Relaxed surfaces of AlNi2Cu2 (I4/mmm)

Miller indices refer to the conventional cell with roughly a = 2.7 Å, c = 15.5 Å. A slab's termination, or an adsorbate's site, needn't be the most stable one. Unless it was free, the lattice is the bulk crystal's, which may come from another functional.

A (001) slab (1 Al, 2 Cu and 2 Ni atoms), relaxed in RPBE:
5
Lattice="2.7388 0 0 0 2.7388 0 0 0 20.5732" pbc="T T F"
Cu 0 0 7.112
Ni 1.369 1.369 8.722
Al 0 0 10.287
Ni 1.369 1.369 11.851
Cu 0 0 13.461

A (001) slab with H added as an adsorbate (4 Al, 8 Cu, 1 H and 8 Ni atoms), relaxed in RPBE with the first 12 atoms held:
21
Lattice="5.4777 0 0 0 5.4777 0 0 0 20.5732" pbc="T T F"
Cu 0 0 5.862
Cu 2.739 0 5.862
Cu 0 2.739 5.862
Cu 2.739 2.739 5.862
Ni 1.369 1.369 7.472
Ni 4.108 1.369 7.472
Ni 1.369 4.108 7.472
Ni 4.108 4.108 7.472
Al 0 0 9.037
Al 2.739 0 9.037
Al 0 2.739 9.037
Al 2.739 2.739 9.037
Ni 4.109 1.369 10.589
Ni 1.37 4.108 10.589
Ni 4.108 4.108 10.621
Ni 1.369 1.369 10.677
Cu 2.756 2.756 12.245
Cu 5.46 2.756 12.245
Cu 2.756 5.461 12.245
Cu 5.46 5.46 12.245
H 1.38 1.369 12.438

A (001) slab with H added as an adsorbate (4 Al, 8 Cu, 1 H and 8 Ni atoms), relaxed in RPBE with the first 12 atoms held:
21
Lattice="5.4777 0 0 0 5.4777 0 0 0 20.5732" pbc="T T F"
Cu 0 0 5.862
Cu 2.739 0 5.862
Cu 0 2.739 5.862
Cu 2.739 2.739 5.862
Ni 1.369 1.369 7.472
Ni 4.108 1.369 7.472
Ni 1.369 4.108 7.472
Ni 4.108 4.108 7.472
Al 0 0 9.037
Al 2.739 0 9.037
Al 0 2.739 9.037
Al 2.739 2.739 9.037
Ni 1.333 1.369 10.607
Ni 4.145 1.369 10.607
Ni 1.392 4.108 10.582
Ni 4.086 4.108 10.582
Cu 2.739 0.021 12.191
Cu 2.739 2.718 12.191
Cu 0 2.787 12.268
Cu 0 5.429 12.268
H 0 4.108 13.263

A (001) slab with H added as an adsorbate (4 Al, 8 Cu, 1 H and 8 Ni atoms), relaxed in RPBE with the first 12 atoms held:
21
Lattice="5.4777 0 0 0 5.4777 0 0 0 20.5732" pbc="T T F"
Cu 0 0 5.862
Cu 2.739 0 5.862
Cu 0 2.739 5.862
Cu 2.739 2.739 5.862
Ni 1.369 1.369 7.472
Ni 4.108 1.369 7.472
Ni 1.369 4.108 7.472
Ni 4.108 4.108 7.472
Al 0 0 9.037
Al 2.739 0 9.037
Al 0 2.739 9.037
Al 2.739 2.739 9.037
Ni 1.366 1.366 10.583
Ni 4.112 1.366 10.583
Ni 1.366 4.112 10.583
Ni 4.112 4.112 10.583
Cu 2.739 0 12.219
Cu 0 2.739 12.219
Cu 2.739 2.739 12.167
Cu 0 0 12.276
H 0 0 13.793

A (001) slab with CO added as an adsorbate (4 Al, 1 C, 8 Cu, 8 Ni and 1 O atoms), relaxed in RPBE with the first 12 atoms held:
22
Lattice="5.4777 0 0 0 5.4777 0 0 0 20.5732" pbc="T T F"
Cu 0 0 5.862
Cu 2.739 0 5.862
Cu 0 2.739 5.862
Cu 2.739 2.739 5.862
Ni 1.369 1.369 7.472
Ni 4.108 1.369 7.472
Ni 1.369 4.108 7.472
Ni 4.108 4.108 7.472
Al 0 0 9.037
Al 2.739 0 9.037
Al 0 2.739 9.037
Al 2.739 2.739 9.037
Ni 1.35 1.35 10.603
Ni 4.128 1.35 10.603
Ni 1.35 4.127 10.603
Ni 4.127 4.127 10.603
Cu 2.739 0 12.2
Cu 0 2.739 12.2
Cu 2.739 2.739 12.168
Cu 5.477 0 12.392
C 5.475 5.474 14.254
O 5.469 5.471 15.407

A (001) slab with CO added as an adsorbate (4 Al, 1 C, 8 Cu, 8 Ni and 1 O atoms), relaxed in RPBE with the first 12 atoms held:
22
Lattice="5.4777 0 0 0 5.4777 0 0 0 20.5732" pbc="T T F"
Cu 0 0 5.862
Cu 2.739 0 5.862
Cu 0 2.739 5.862
Cu 2.739 2.739 5.862
Ni 1.369 1.369 7.472
Ni 4.108 1.369 7.472
Ni 1.369 4.108 7.472
Ni 4.108 4.108 7.472
Al 0 0 9.037
Al 2.739 0 9.037
Al 0 2.739 9.037
Al 2.739 2.739 9.037
Ni 1.317 1.369 10.646
Ni 4.161 1.369 10.646
Ni 1.384 4.108 10.562
Ni 4.094 4.108 10.562
Cu 2.739 0.008 12.181
Cu 2.739 2.731 12.181
Cu 0 2.787 12.328
Cu 0 5.429 12.328
C 0 4.108 13.841
O 0 4.108 15.009
